Computed properties of Hf4Pt4Zn3Hg (P-1)

Hf4Pt4Zn3Hg was derived from HfPtZn (Cmcm; itself a constructed crystal) by replacing 25% of the Zn by Hg in an ordered pattern.

How was it computed?
r2SCAN: meta-GGA DFT (our DFT code), gave the structure
PBEsol: plane-wave DFT (our DFT code), relaxed for itself
MACE-MPA-0: machine-learned potential, relaxed for itself

Computing times, on virtual CPUs of a shared AMD EPYC server
Method | k-points | One run
r2SCAN (our DFT code) | 7×5×5 | 2.5 min on 2 CPUs
r2SCAN (VASP) | 7×5×5 | not given
PBEsol (our DFT code) | 7×5×5 | 3.2 min on 1 CPU
MACE-MPA-0 | n/a | under 1 s on 1 CPU
One run is the wall time to compute the 12-atom cell from scratch, at fixed geometry with those k-points, plus any analysis of its bands, orbitals and charges, which differs between methods.

The density of states is a broadened average over interpolated bands, and can be 20% or more from the value at the Fermi level itself.

What does the calculation predict?
Property | Method and value
Formation energy (eV/atom) | r2SCAN gives −0.848, PBEsol gives −0.789, MACE-MPA-0 gives −0.792
Volume per atom (Å³) | r2SCAN gives 17.49, PBEsol gives 17.19, MACE-MPA-0 gives 17.69
Bulk modulus (GPa) | PBEsol gives 173, MACE-MPA-0 gives 167
Density of states within 0.4 eV of E_F (states/eV per atom) | r2SCAN gives 0.38, PBEsol gives 0.42
Shear modulus (GPa) | PBEsol gives 59, MACE-MPA-0 gives 57
Debye temperature from elasticity (K) | PBEsol gives 255, MACE-MPA-0 gives 253

It has no band gap in r2SCAN.

What is known of its stability?
At 0 K, r2SCAN finds no imaginary vibration at the zone centre.

Where are the atoms?
The crystal is triclinic, P-1 (No. 2), with a = 4.978 Å, b = 6.927 Å, c = 6.927 Å, α = 101.4°, β = 108.5°, γ = 103.9°. Its sites are Hg 1a (0, 0, 0); Zn 1g (0, 1/2, 1/2), 2i (0.022, 0.264, 0.746); Hf 2i (0.603, 0.272, 0.033), 2i (0.406, 0.231, 0.474); Pt 2i (0.232, 0.447, 0.177), 2i (0.770, 0.062, 0.332).